Relaxed structures from a DFT study of a Si vacancy near the interface of Si4O5N2 on Si(001)

They can include metastable forms and reference structures, such as a clean host or a free molecule. Learned potentials proposed many of the starting structures, and made any amorphous part.

A periodic cell (H6N22O54Si153, charge -2), relaxed in HSE06:
235
Lattice="11.5491 0 0 0 11.5491 0 -0.5436 -0.5228 28.8671" pbc="T T T"
O 0.486 11.32 0.123
O 10.844 7.317 0.207
O 3.219 11.36 0.161
Si 10.407 11.358 0.382
Si 4.835 11.377 0.535
Si 9.248 3.74 0.593
Si 2.191 3.582 0.684
O 5.425 6.185 0.821
Si 4.813 7.68 0.844
Si 5.186 3.279 0.856
Si 1.843 11.363 1.048
Si 9.388 7.494 1.077
Si 2.458 7.612 1.155
Si 9.457 1.552 1.72
O 5.892 8.394 1.842
Si 9.48 9.74 1.93
Si 5.549 1.43 2.101
Si 5.548 5.172 2.136
Si 1.848 5.534 2.081
Si 1.788 1.82 2.223
Si 9.355 5.458 2.233
Si 5.66 9.988 2.232
Si 1.853 9.483 2.409
Si 7.625 11.474 2.599
Si 11.25 1.803 3.359
Si 11.4 5.55 3.419
Si 11.3 9.481 3.473
Si 3.709 1.723 3.564
Si 7.457 5.256 3.583
Si 3.698 5.546 3.555
Si 3.792 9.637 3.714
Si 7.51 7.431 4.628
Si 7.529 0.71 4.831
Si 11.342 3.662 4.831
Si 11.325 7.508 4.786
Si 11.332 11.446 4.78
Si 3.731 3.647 4.931
Si 3.761 7.55 4.857
Si 3.643 -0.054 5.048
Si 7.521 3.242 4.965
Si 9.399 -0.041 6.133
Si 1.745 7.547 6.124
Si 9.36 7.476 6.11
Si 1.654 -0.108 6.232
Si 5.68 -0.033 6.186
Si 1.737 3.66 6.201
Si 5.714 7.493 6.163
Si 5.631 3.654 6.314
Si 9.45 3.677 6.259
Si 9.393 9.485 7.419
Si 1.744 5.629 7.534
Si 1.707 9.473 7.5
Si 5.656 9.491 7.456
Si 1.719 1.775 7.61
Si 9.504 1.767 7.631
Si 5.616 5.633 7.593
Si 9.453 5.637 7.574
Si 5.587 1.757 7.674
Si 3.674 9.498 8.803
Si 11.325 9.492 8.835
Si -0.168 5.624 8.935
Si 3.668 5.619 8.926
Si 7.536 5.627 8.947
Si 7.532 9.497 8.875
Si 3.644 1.741 8.963
Si -0.154 1.761 9.002
Si 7.545 1.756 8.958
Si -0.177 7.604 10.239
Si 3.655 7.609 10.221
Si 7.526 -0.171 10.315
Si -0.153 3.695 10.31
Si 3.659 3.674 10.281
Si 7.525 3.683 10.28
Si 7.527 7.591 10.257
Si 3.65 11.348 10.278
Si -0.166 11.354 10.31
Si 9.443 3.647 11.614
Si 5.593 3.683 11.623
Si 1.743 7.58 11.629
Si 9.462 7.614 11.605
Si 5.576 7.662 11.585
Si 1.763 -0.201 11.692
Si 5.562 -0.17 11.652
Si 9.459 -0.165 11.675
Si 1.768 3.653 11.668
Si 9.482 5.623 12.826
Si 5.532 5.699 12.83
Si 5.558 1.752 13.006
Si 9.444 1.756 13.045
Si 1.752 5.606 12.951
Si 1.743 1.736 13.061
Si 1.801 9.449 13.091
Si 5.611 9.516 13.101
Si 9.448 9.489 13.069
Si 7.512 5.776 14.021
Si -0.216 5.452 14.239
Si 3.693 5.679 14.296
Si -0.189 1.704 14.437
Si 7.478 1.721 14.369
Si 3.672 1.803 14.432
Si -0.159 9.414 14.401
Si 3.714 9.45 14.527
Si 7.552 9.618 14.506
Si 7.329 3.861 15.269
Si -0.131 7.363 15.536
Si 7.527 7.538 15.577
Si 3.607 3.808 15.729
Si -0.194 -0.239 15.807
Si 3.728 -0.107 15.813
Si -0.269 3.619 15.817
Si 3.739 7.464 15.87
Si 7.61 -0.018 16.048
Si 9.06 3.861 16.739
Si 5.62 4.44 16.78
Si 9.477 7.074 16.772
Si 5.784 6.789 16.941
Si 1.689 6.871 16.921
Si 1.739 0.179 17.017
H 1.724 1.679 17.023
Si 1.699 4.368 17.048
Si 5.566 -0.046 17.309
N 9.284 5.423 17.42
Si 9.668 -0.045 17.469
O 8.29 2.755 17.763
O 1.387 7.823 18.236
O 5.349 10.113 18.216
O 6.028 3.939 18.328
N 5.636 1.339 18.426
N 9.749 7.633 18.411
O 10.229 1.106 18.534
O 1.967 3.708 18.538
O 6.292 6.97 18.498
O 9.456 10.23 18.454
Si 6.89 2.59 18.591
Si 9.687 6.011 18.951
Si 1.836 -0.056 19.352
Si 9.374 8.938 19.419
O 11.116 5.457 19.473
N 3.55 -0.103 19.613
O 3.409 8.668 19.577
Si 4.417 9.943 19.557
Si 1.803 8.366 19.691
Si 4.529 1.321 19.788
N 1.035 1.485 19.939
Si 7.133 7.065 19.884
Si 10.86 1.313 20.031
Si 1.908 3.038 20.016
N 7.789 8.67 20.019
N 1.181 9.985 20.049
O 7.396 2.302 20.092
N 8.476 5.93 20.129
N 3.466 2.521 20.56
O 1.345 7.101 20.687
O 7.539 -0.307 20.834
Si 0.429 5.702 20.831
O 10.368 9.029 20.75
O 5.4 9.709 20.815
O 10.609 -0.013 20.906
O 10.139 2.485 20.893
H 6.126 6.839 20.923
O 1.309 4.292 20.959
Si 7.001 9.736 21.085
Si 7.035 1.187 21.234
Si -0.102 10.188 21.183
N 5.355 1.176 21.338
Si 8.999 5.651 21.74
N 10.734 5.866 22.042
H 2.902 0.508 22.073
Si 3.86 1.615 22.067
O 8.62 4.152 22.204
Si 9.251 2.673 22.262
O 7.987 1.662 22.447
O 8.063 6.693 22.546
O 7.291 9.253 22.61
O 0.538 10.367 22.669
Si 7.198 7.801 23.333
O 5.61 7.425 23.37
O 3.902 2.069 23.626
O 10.178 2.461 23.555
Si 10.932 6.136 23.744
H 1.109 4.58 23.827
O 10.821 7.717 24.094
Si 0.995 10.888 24.172
N 0.807 5.4 24.333
O 3.202 8.068 24.342
O 2.495 -0.048 24.361
H 7.069 4.355 24.367
O 9.591 5.538 24.449
O 0.042 0.56 24.61
Si 4.684 7.499 24.702
Si 3.565 1.06 24.909
Si 10.473 1.671 24.939
N 7.804 7.738 24.926
N 0.868 9.482 25.131
N 7.084 4.949 25.181
Si 8.351 6.085 25.349
O 9.766 9.895 25.343
O 4.913 0.291 25.351
O 4.582 6.012 25.365
Si 10.894 8.744 25.356
O 9.176 0.903 25.517
Si 2.174 8.475 25.552
N 5.351 8.601 25.831
O 10.975 2.769 25.997
Si 1.287 5.521 25.994
Si 7.028 8.825 26.042
N 7.248 10.545 25.986
O 3.031 1.963 26.133
Si 5.71 5.142 26.181
O 1.734 7.056 26.188
Si 8.885 10.996 26.172
O 2.434 4.461 26.399
Si 5.904 -0.074 26.611
O 10.842 7.922 26.739
O 2.942 9.305 26.678
N 5.068 3.683 26.805
Si 3.378 3.299 27.039
N -0.057 5.25 27.043
N 8.84 6.165 26.966
O 6.447 1.311 27.249
Si 4.445 9.084 27.205
Si -0.437 3.597 27.385
O 6.275 6.049 27.404
Si 10.417 6.527 27.479
O 7.432 8.386 27.549
O 9.282 10.976 27.726
N 5.054 10.569 27.818
Si 6.043 2.742 27.94
Si 7.596 6.805 27.982
O 0.728 2.875 28.213
O 9.848 3.484 28.337
O 4.411 7.897 28.279
O 7.405 3.421 28.473
H 1.452 7.235 28.622
N 3.182 3.032 28.747

A periodic cell (H6N22O54Si153, charge -2, net moment 2 μB), relaxed in HSE06:
235
Lattice="11.5491 0 0 0 11.5491 0 -0.5436 -0.5228 28.8671" pbc="T T T"
O 10.892 7.306 0.18
O 0.464 11.223 0.203
O 3.272 11.258 0.258
Si 10.389 11.392 0.45
Si 9.3 3.827 0.552
Si 4.905 11.329 0.626
Si 2.167 3.548 0.69
O 5.212 6.038 0.658
Si 4.633 7.545 0.729
Si 5.137 3.174 0.874
Si 9.45 7.458 1.044
Si 2.322 7.568 1.1
Si 1.858 11.306 1.093
Si 9.752 1.768 1.669
O 5.641 8.137 1.854
Si 9.53 9.63 1.975
Si 5.487 5.155 2.054
Si 1.812 5.503 2.082
Si 5.673 1.382 2.154
Si 1.842 1.784 2.237
Si 9.359 5.485 2.242
Si 5.561 9.744 2.274
Si 1.831 9.425 2.423
Si 11.344 1.835 3.416
Si 11.392 5.544 3.44
Si 7.61 9.876 3.441
Si 3.78 1.689 3.539
Si 7.396 5.442 3.504
Si 3.68 5.53 3.536
Si 11.327 9.464 3.52
Si 3.724 9.582 3.751
Si 7.508 7.635 4.645
Si 7.54 0.343 4.753
Si 7.504 3.359 4.786
Si 11.344 7.498 4.812
Si 11.323 11.447 4.807
Si 3.733 3.625 4.902
Si 11.353 3.684 4.871
Si 3.722 7.513 4.869
Si 3.655 -0.071 5.048
Si 9.384 7.542 6.124
Si 1.665 -0.106 6.234
Si 5.688 -0.079 6.202
Si 9.392 -0.069 6.167
Si 1.758 3.666 6.208
Si 5.668 3.667 6.236
Si 9.389 3.691 6.191
Si 1.743 7.536 6.167
Si 5.673 7.564 6.168
Si 5.644 5.635 7.542
Si 9.424 5.637 7.532
Si 1.71 9.482 7.517
Si 5.624 9.508 7.516
Si 9.431 9.505 7.479
Si 1.72 1.78 7.609
Si 5.607 1.773 7.617
Si 9.473 1.79 7.594
Si 1.75 5.622 7.553
Si 3.655 9.505 8.846
Si 3.667 1.758 8.931
Si 7.536 1.764 8.943
Si 3.697 5.647 8.905
Si 7.533 5.637 8.937
Si 11.36 5.643 8.911
Si 7.535 9.5 8.891
Si 11.349 9.496 8.878
Si 11.374 1.782 8.971
Si 3.654 7.611 10.239
Si -0.168 -0.164 10.308
Si 3.654 -0.17 10.279
Si 7.524 -0.155 10.313
Si -0.169 3.71 10.287
Si 3.678 3.691 10.254
Si 7.522 3.69 10.268
Si -0.168 7.601 10.255
Si 7.53 7.593 10.263
Si 1.771 3.676 11.633
Si 5.596 3.694 11.617
Si 9.439 3.656 11.606
Si 1.746 7.576 11.646
Si 9.464 7.617 11.61
Si 5.58 7.669 11.593
Si 1.764 -0.172 11.687
Si 5.564 -0.157 11.653
Si 9.458 -0.151 11.674
Si 9.483 5.627 12.828
Si 5.536 5.705 12.832
Si 1.746 1.765 13.048
Si 5.562 1.766 13.004
Si 9.444 1.77 13.042
Si 1.756 5.605 12.956
Si 1.803 9.467 13.082
Si 5.614 9.528 13.102
Si 9.45 9.5 13.066
Si 7.515 5.784 14.023
Si -0.214 5.454 14.24
Si 3.698 5.683 14.298
Si -0.185 1.721 14.429
Si 7.48 1.733 14.369
Si 3.673 1.82 14.425
Si -0.155 9.427 14.397
Si 3.715 9.462 14.523
Si 7.555 9.629 14.506
Si 7.332 3.87 15.272
Si -0.126 7.371 15.529
Si 7.531 7.549 15.577
Si 3.613 3.816 15.733
Si -0.19 -0.223 15.801
Si 3.73 -0.093 15.806
Si -0.266 3.627 15.821
Si 3.742 7.474 15.865
Si 7.614 -0.006 16.047
Si 9.064 3.87 16.74
Si 5.624 4.451 16.784
Si 9.483 7.082 16.769
Si 5.788 6.8 16.941
Si 1.693 6.879 16.915
Si 1.742 0.195 17.012
H 1.727 1.694 17.021
Si 1.704 4.376 17.05
Si 5.568 -0.031 17.304
N 9.288 5.433 17.419
Si 9.674 -0.032 17.469
O 8.294 2.764 17.764
O 1.391 7.833 18.229
O 5.351 10.126 18.209
O 6.034 3.951 18.332
N 5.638 1.352 18.423
N 9.755 7.642 18.409
O 9.465 10.239 18.45
O 10.233 1.117 18.536
O 1.976 3.718 18.542
O 6.296 6.98 18.499
Si 6.894 2.6 18.592
Si 9.692 6.019 18.95
Si 1.84 -0.044 19.347
Si 9.38 8.947 19.415
O 11.122 5.464 19.47
N 3.553 -0.093 19.61
O 3.415 8.678 19.57
Si 4.422 9.954 19.551
Si 1.809 8.377 19.683
Si 4.532 1.331 19.788
N 1.04 1.495 19.94
Si 7.139 7.073 19.883
Si 10.865 1.322 20.034
Si 1.916 3.048 20.019
N 7.796 8.678 20.016
N 1.186 9.995 20.038
O 7.401 2.309 20.092
N 8.483 5.939 20.13
N 3.473 2.529 20.566
O 1.352 7.111 20.679
O 10.376 9.036 20.746
O 7.549 -0.3 20.832
Si 0.435 5.714 20.825
O 5.407 9.718 20.808
O 10.615 -0.007 20.905
O 10.144 2.489 20.903
H 6.134 6.85 20.924
O 1.316 4.304 20.961
Si 7.007 9.744 21.081
Si 7.04 1.192 21.231
Si -0.093 10.195 21.175
N 5.361 1.175 21.333
Si 9.008 5.66 21.741
N 10.743 5.881 22.038
H 2.902 0.519 22.075
Si 3.872 1.616 22.072
O 8.631 4.161 22.208
Si 9.251 2.677 22.269
O 7.983 1.671 22.449
O 8.073 6.701 22.55
O 7.292 9.26 22.607
O 0.555 10.37 22.657
Si 7.206 7.811 23.334
O 5.622 7.423 23.38
O 3.944 2.049 23.636
O 10.162 2.45 23.569
Si 10.945 6.158 23.737
H 1.184 4.664 23.771
O 10.809 7.738 24.088
Si 1.012 10.891 24.159
N 0.836 5.44 24.316
O 3.226 8.071 24.343
O 2.51 -0.047 24.355
H 7.081 4.355 24.383
O 9.61 5.547 24.445
O 0.048 0.555 24.595
Si 4.703 7.499 24.717
Si 3.584 1.049 24.921
Si 10.49 1.668 24.948
N 7.813 7.75 24.927
N 0.883 9.485 25.115
N 7.103 4.951 25.195
Si 8.366 6.095 25.34
O 4.912 0.269 25.404
O 4.606 6.013 25.387
Si 10.909 8.758 25.354
O 9.783 9.909 25.392
Si 2.196 8.492 25.546
O 9.213 0.911 25.586
N 5.362 8.607 25.845
O 11.029 2.775 25.977
Si 1.329 5.539 25.975
N 7.263 10.552 26.017
O 3.035 1.967 26.126
Si 7.038 8.832 26.053
Si 5.729 5.134 26.205
O 1.785 7.069 26.197
Si 8.897 11.001 26.226
O 2.452 4.46 26.393
Si 5.914 -0.085 26.662
O 10.885 7.93 26.732
O 2.955 9.355 26.656
N 5.08 3.677 26.83
N 8.868 6.193 26.948
Si 3.388 3.293 27.046
N -0.02 5.266 27.005
Si 4.441 9.09 27.214
O 6.464 1.304 27.281
Si -0.433 3.629 27.351
O 6.303 6.04 27.428
Si 10.452 6.531 27.45
O 7.443 8.388 27.561
O 9.264 10.963 27.794
N 5.082 10.539 27.874
Si 6.026 2.722 27.987
Si 7.626 6.808 27.974
O 9.775 3.641 28.199
O 4.354 7.869 28.247
O 0.634 2.866 28.27
O 7.373 3.406 28.553
H 1.264 7.245 28.598
N 3.144 2.987 28.737

A periodic cell (H6N22O54Si153, charge -3, net moment 1 μB), relaxed in HSE06:
235
Lattice="11.5491 0 0 0 11.5491 0 -0.5436 -0.5228 28.8671" pbc="T T T"
O 10.9 7.292 0.195
O 0.453 11.292 0.209
O 3.266 11.282 0.261
Si 10.374 11.496 0.488
Si 9.328 3.715 0.59
Si 4.896 11.345 0.646
Si 2.185 3.531 0.695
O 5.208 6.037 0.667
Si 4.625 7.543 0.744
Si 5.173 3.154 0.907
Si 9.46 7.448 1.073
Si 2.314 7.572 1.107
Si 1.846 11.345 1.096
Si 9.438 1.67 1.806
O 5.629 8.14 1.867
Si 9.537 9.647 1.952
Si 5.491 5.154 2.064
Si 1.804 5.499 2.078
Si 5.687 1.367 2.215
Si 9.36 5.448 2.228
Si 1.816 1.804 2.261
Si 5.559 9.751 2.279
Si 1.817 9.445 2.411
Si 11.273 1.842 3.316
Si 11.382 5.54 3.441
Si 7.622 9.89 3.417
Si 3.754 1.701 3.528
Si 7.405 5.44 3.503
Si 3.673 5.531 3.534
Si 11.314 9.476 3.518
Si 3.71 9.598 3.744
Si 7.502 7.645 4.632
Si 7.524 0.414 4.665
Si 11.313 -0.062 4.77
Si 7.489 3.342 4.777
Si 11.342 3.653 4.835
Si 11.34 7.504 4.8
Si 3.722 3.627 4.902
Si 3.713 7.522 4.858
Si 3.641 -0.055 5.043
Si 9.368 -0.045 6.116
Si 9.378 7.552 6.111
Si 1.643 -0.098 6.215
Si 5.695 -0.06 6.163
Si 1.738 3.664 6.191
Si 5.659 3.676 6.232
Si 9.386 3.691 6.17
Si 1.734 7.541 6.16
Si 5.667 7.574 6.155
Si 9.419 9.53 7.447
Si 1.738 5.621 7.539
Si 5.634 5.645 7.533
Si 9.415 5.64 7.512
Si 1.699 9.493 7.504
Si 5.619 9.528 7.491
Si 1.712 1.782 7.599
Si 5.599 1.775 7.604
Si 9.464 1.792 7.575
Si 3.65 9.515 8.829
Si 3.66 1.761 8.921
Si 7.53 1.77 8.929
Si 7.527 5.643 8.924
Si 11.349 5.648 8.898
Si 3.686 5.652 8.894
Si 7.528 9.511 8.871
Si 11.334 9.506 8.859
Si 11.363 1.785 8.958
Si 3.671 3.696 10.244
Si -0.178 7.61 10.24
Si 3.645 7.619 10.225
Si 7.524 7.602 10.247
Si -0.175 -0.16 10.297
Si 3.648 -0.165 10.27
Si 7.519 -0.15 10.301
Si -0.177 3.715 10.276
Si 7.516 3.695 10.257
Si 5.559 -0.153 11.645
Si 1.764 3.681 11.624
Si 5.59 3.699 11.608
Si 9.432 3.661 11.599
Si 1.738 7.583 11.633
Si 9.457 7.623 11.599
Si 5.574 7.674 11.579
Si 1.757 -0.169 11.679
Si 9.451 -0.147 11.665
Si 9.478 5.633 12.82
Si 5.532 5.711 12.824
Si 1.75 5.611 12.947
Si 1.74 1.769 13.041
Si 5.557 1.77 12.997
Si 9.439 1.773 13.036
Si 1.796 9.47 13.075
Si 5.609 9.531 13.094
Si 9.444 9.504 13.06
Si 7.51 5.788 14.019
Si -0.219 5.46 14.235
Si 3.694 5.688 14.293
Si -0.19 1.725 14.425
Si 7.476 1.737 14.365
Si 3.669 1.824 14.419
Si -0.161 9.429 14.394
Si 3.71 9.464 14.517
Si 7.551 9.63 14.502
Si 7.33 3.875 15.271
Si -0.13 7.374 15.529
Si 7.53 7.55 15.577
Si 3.61 3.82 15.729
Si -0.195 -0.22 15.799
Si 3.726 -0.09 15.802
Si -0.268 3.631 15.817
Si 3.741 7.477 15.864
Si 7.61 -0.005 16.044
Si 9.063 3.873 16.739
Si 5.622 4.453 16.783
Si 9.481 7.084 16.772
Si 5.788 6.801 16.943
Si 1.691 6.881 16.914
Si 1.739 0.195 17.011
H 1.723 1.694 17.026
Si 1.703 4.377 17.049
Si 5.565 -0.029 17.302
N 9.287 5.434 17.425
Si 9.671 -0.031 17.469
O 8.292 2.766 17.764
O 1.391 7.833 18.232
O 5.35 10.127 18.21
O 6.032 3.951 18.333
N 5.635 1.352 18.424
N 9.754 7.643 18.413
O 10.23 1.115 18.541
O 1.976 3.719 18.543
O 6.301 6.979 18.502
O 9.463 10.241 18.453
Si 6.892 2.599 18.59
Si 9.693 6.021 18.956
Si 1.838 -0.045 19.347
Si 9.38 8.949 19.419
O 11.123 5.468 19.477
N 3.552 -0.093 19.612
O 3.415 8.679 19.572
Si 4.422 9.955 19.553
Si 1.809 8.377 19.685
Si 4.531 1.331 19.791
N 1.04 1.495 19.941
Si 7.142 7.072 19.889
Si 10.865 1.321 20.037
Si 1.916 3.048 20.021
N 7.796 8.679 20.022
N 1.187 9.995 20.043
O 7.4 2.305 20.09
N 8.486 5.94 20.138
N 3.473 2.528 20.57
O 1.355 7.112 20.683
O 10.377 9.038 20.749
O 7.549 -0.302 20.84
Si 0.436 5.715 20.835
O 5.407 9.719 20.809
O 10.618 -0.007 20.91
O 10.144 2.489 20.904
H 6.133 6.849 20.927
O 1.317 4.304 20.962
Si 7.007 9.742 21.09
Si 7.041 1.192 21.233
Si -0.09 10.195 21.184
N 5.362 1.175 21.334
Si 9.012 5.664 21.752
N 10.748 5.883 22.049
H 2.903 0.514 22.075
Si 3.873 1.611 22.078
O 8.635 4.161 22.209
Si 9.255 2.677 22.275
O 7.984 1.675 22.448
O 8.072 6.707 22.55
O 7.29 9.257 22.614
O 0.558 10.368 22.664
O 5.624 7.421 23.393
Si 7.207 7.809 23.351
O 3.948 2.042 23.64
O 10.171 2.446 23.568
H 1.143 4.618 23.808
Si 10.95 6.154 23.755
O 10.817 7.734 24.104
Si 1.013 10.887 24.173
N 0.841 5.429 24.328
O 2.511 -0.046 24.36
H 7.089 4.341 24.403
O 9.605 5.545 24.442
O 3.233 8.067 24.354
O 0.049 0.553 24.599
Si 4.71 7.494 24.738
Si 3.591 1.044 24.934
N 7.817 7.746 24.939
Si 10.487 1.664 24.956
N 0.888 9.479 25.124
N 7.105 4.949 25.205
O 4.915 0.256 25.406
O 4.614 6.006 25.401
Si 8.37 6.09 25.356
Si 10.913 8.753 25.377
O 9.788 9.904 25.416
O 9.204 0.9 25.566
Si 2.201 8.485 25.558
N 5.367 8.602 25.863
O 11.017 2.772 25.983
Si 1.336 5.526 25.994
N 7.265 10.544 26.029
O 3.047 1.966 26.133
Si 7.044 8.826 26.074
Si 5.737 5.126 26.226
O 1.789 7.059 26.198
Si 8.899 11.003 26.249
O 2.47 4.455 26.41
Si 5.915 -0.092 26.675
O 10.896 7.915 26.746
O 2.958 9.35 26.666
N 5.094 3.67 26.85
N -0.013 5.252 27.018
N 8.878 6.184 26.959
Si 3.404 3.285 27.072
Si 4.443 9.089 27.234
O 6.463 1.3 27.277
Si -0.421 3.61 27.374
O 6.314 6.04 27.438
Si 10.46 6.516 27.47
O 7.456 8.377 27.574
O 9.267 11.001 27.806
N 5.079 10.54 27.887
Si 6.058 2.717 28.01
Si 7.64 6.797 27.998
O 0.697 2.855 28.235
O 9.818 3.611 28.254
O 4.352 7.86 28.256
O 7.42 3.391 28.533
H 1.271 7.245 28.599
N 3.176 2.967 28.761

A periodic cell (H6N22O54Si153, charge -1, net moment 1 μB), relaxed in HSE06:
235
Lattice="11.5491 0 0 0 11.5491 0 -0.5436 -0.5228 28.8671" pbc="T T T"
O 0.48 11.319 0.119
O 3.218 11.381 0.149
O 10.847 7.299 0.203
Si 10.403 11.349 0.367
Si 4.833 11.396 0.51
Si 9.244 3.735 0.572
Si 2.187 3.582 0.669
Si 5.177 3.276 0.829
O 5.485 6.209 0.854
Si 4.858 7.698 0.879
Si 1.842 11.37 1.034
Si 9.389 7.495 1.055
Si 2.492 7.614 1.15
Si 9.457 1.545 1.704
O 5.918 8.415 1.908
Si 9.483 9.736 1.923
Si 5.535 1.442 2.096
Si 5.533 5.153 2.129
Si 1.856 5.537 2.065
Si 1.781 1.824 2.213
Si 9.372 5.455 2.213
Si 5.656 10.026 2.217
Si 1.864 9.488 2.39
Si 7.607 -0.029 2.586
Si 11.245 1.801 3.352
Si 11.411 5.541 3.409
Si 7.467 5.125 3.534
Si 11.312 9.49 3.451
Si 3.697 1.729 3.559
Si 3.693 5.54 3.552
Si 3.79 9.664 3.706
Si 7.525 0.708 4.832
Si 11.347 3.658 4.825
Si 11.354 7.513 4.752
Si 3.734 7.562 4.822
Si 11.336 11.446 4.773
Si 3.722 3.647 4.931
Si 7.5 7.082 4.888
Si 7.525 3.209 5.013
Si 3.633 -0.04 5.052
Si 9.405 -0.029 6.126
Si 9.444 7.493 6.142
Si 1.744 7.555 6.126
Si 1.647 -0.099 6.235
Si 5.669 -0.017 6.186
Si 1.733 3.66 6.205
Si 5.618 7.507 6.21
Si 5.616 3.649 6.321
Si 9.467 3.67 6.267
Si 9.391 9.513 7.431
Si 1.742 5.632 7.53
Si 1.705 9.482 7.499
Si 5.656 9.52 7.472
Si 1.716 1.779 7.616
Si 9.507 1.764 7.642
Si 5.607 5.616 7.613
Si 9.455 5.625 7.585
Si 5.584 1.759 7.688
Si 3.666 9.504 8.811
Si 11.329 9.499 8.841
Si -0.161 5.631 8.941
Si 3.655 5.621 8.937
Si 7.532 9.501 8.887
Si 3.638 1.743 8.97
Si -0.152 1.764 9.011
Si 7.546 1.759 8.964
Si 7.535 5.636 8.954
Si -0.18 7.612 10.244
Si 3.653 7.614 10.226
Si 7.525 -0.164 10.323
Si -0.157 3.699 10.314
Si 3.657 3.675 10.288
Si 7.524 3.688 10.283
Si 7.526 7.596 10.267
Si -0.167 11.358 10.318
Si 3.648 11.353 10.286
Si 5.592 3.688 11.626
Si 9.441 3.652 11.619
Si 1.741 7.585 11.634
Si 9.461 7.618 11.611
Si 5.573 7.667 11.591
Si 1.762 -0.199 11.698
Si 5.56 -0.167 11.657
Si 9.458 -0.162 11.681
Si 1.765 3.66 11.671
Si 9.479 5.628 12.831
Si 5.53 5.703 12.833
Si 5.557 1.756 13.009
Si 9.443 1.761 13.048
Si 1.749 5.611 12.955
Si 1.741 1.741 13.063
Si 1.8 9.453 13.096
Si 5.609 9.52 13.107
Si 9.446 9.492 13.075
Si 7.51 5.781 14.024
Si -0.219 5.455 14.242
Si 3.69 5.683 14.298
Si -0.19 1.707 14.44
Si 7.477 1.724 14.371
Si 3.671 1.807 14.433
Si -0.161 9.417 14.405
Si 3.712 9.453 14.531
Si 7.55 9.622 14.51
Si 7.327 3.864 15.269
Si -0.133 7.366 15.537
Si 7.524 7.542 15.58
Si 3.605 3.812 15.729
Si -0.195 -0.235 15.808
Si 3.726 -0.103 15.815
Si -0.271 3.623 15.82
Si 3.736 7.467 15.872
Si 7.609 -0.014 16.051
Si 9.058 3.863 16.74
Si 5.619 4.443 16.78
Si 9.475 7.077 16.773
Si 5.781 6.792 16.942
Si 1.685 6.875 16.923
Si 1.738 0.182 17.019
H 1.722 1.682 17.018
Si 1.697 4.372 17.05
Si 5.565 -0.042 17.312
N 9.281 5.426 17.416
Si 9.668 -0.043 17.472
O 8.287 2.756 17.759
O 1.384 7.829 18.233
O 5.348 10.114 18.213
O 6.027 3.941 18.325
N 5.635 1.342 18.424
N 9.747 7.635 18.41
O 10.228 1.106 18.533
O 1.966 3.709 18.536
O 6.287 6.973 18.498
O 9.453 10.23 18.451
Si 6.889 2.592 18.592
Si 9.685 6.011 18.95
Si 1.835 -0.054 19.356
Si 9.371 8.939 19.419
O 11.115 5.458 19.467
N 3.549 -0.101 19.61
O 3.408 8.67 19.573
Si 4.416 9.944 19.556
Si 1.802 8.369 19.691
Si 4.528 1.323 19.788
N 1.034 1.486 19.938
Si 7.129 7.066 19.883
Si 10.86 1.313 20.032
Si 1.907 3.04 20.015
N 7.787 8.67 20.017
O 7.395 2.305 20.091
N 8.472 5.93 20.126
N 1.181 9.987 20.05
N 3.465 2.523 20.557
O 1.343 7.102 20.683
O 10.366 9.03 20.749
O 7.538 -0.305 20.83
Si 0.428 5.704 20.825
O 5.399 9.71 20.814
O 10.61 -0.011 20.91
O 10.137 2.487 20.888
H 6.122 6.841 20.923
O 1.306 4.294 20.956
Si 7 9.739 21.081
Si 7.034 1.189 21.232
Si -0.103 10.188 21.183
N 5.353 1.177 21.337
Si 8.997 5.649 21.735
N 10.731 5.869 22.035
H 2.897 0.512 22.071
Si 3.857 1.618 22.062
O 8.619 4.152 22.204
Si 9.249 2.672 22.256
O 7.986 1.662 22.446
O 8.062 6.69 22.546
O 7.293 9.255 22.607
O 0.534 10.356 22.673
Si 7.198 7.803 23.325
O 5.61 7.43 23.37
O 10.181 2.455 23.547
O 3.898 2.072 23.623
Si 10.933 6.135 23.734
H 1.112 4.579 23.811
O 10.829 7.713 24.098
Si 0.998 10.881 24.169
N 0.807 5.395 24.322
O 3.203 8.077 24.349
O 2.5 -0.058 24.359
H 7.063 4.364 24.35
O 9.595 5.536 24.445
O 0.047 0.556 24.609
Si 4.684 7.503 24.699
Si 3.565 1.056 24.897
Si 10.477 1.666 24.927
N 7.806 7.737 24.92
N 0.874 9.483 25.143
N 7.084 4.948 25.172
O 4.918 0.293 25.34
Si 8.353 6.083 25.336
O 9.771 9.891 25.341
O 4.577 6.015 25.362
Si 10.9 8.741 25.356
O 9.182 0.903 25.518
Si 2.175 8.47 25.561
N 5.354 8.598 25.837
O 10.982 2.765 25.984
Si 1.283 5.515 25.98
Si 7.033 8.824 26.034
N 7.25 10.544 25.978
O 3.033 1.953 26.13
Si 5.709 5.144 26.168
O 1.726 7.048 26.184
Si 8.888 10.993 26.161
O 2.428 4.454 26.389
Si 5.909 -0.072 26.594
O 10.839 7.923 26.745
O 2.945 9.27 26.712
N 5.065 3.685 26.794
Si 3.376 3.295 27.019
N -0.059 5.244 27.036
N 8.839 6.158 26.957
O 6.456 1.312 27.239
Si 4.459 9.08 27.212
Si -0.441 3.592 27.368
O 6.271 6.045 27.4
Si 10.417 6.521 27.468
O 7.438 8.385 27.544
O 9.274 10.967 27.721
N 5.056 10.58 27.808
Si 6.041 2.742 27.917
Si 7.595 6.802 27.963
O 0.715 2.87 28.213
O 9.839 3.467 28.318
O 4.467 7.922 28.324
O 7.391 3.428 28.477
H 1.506 7.231 28.611
N 3.176 3.037 28.733
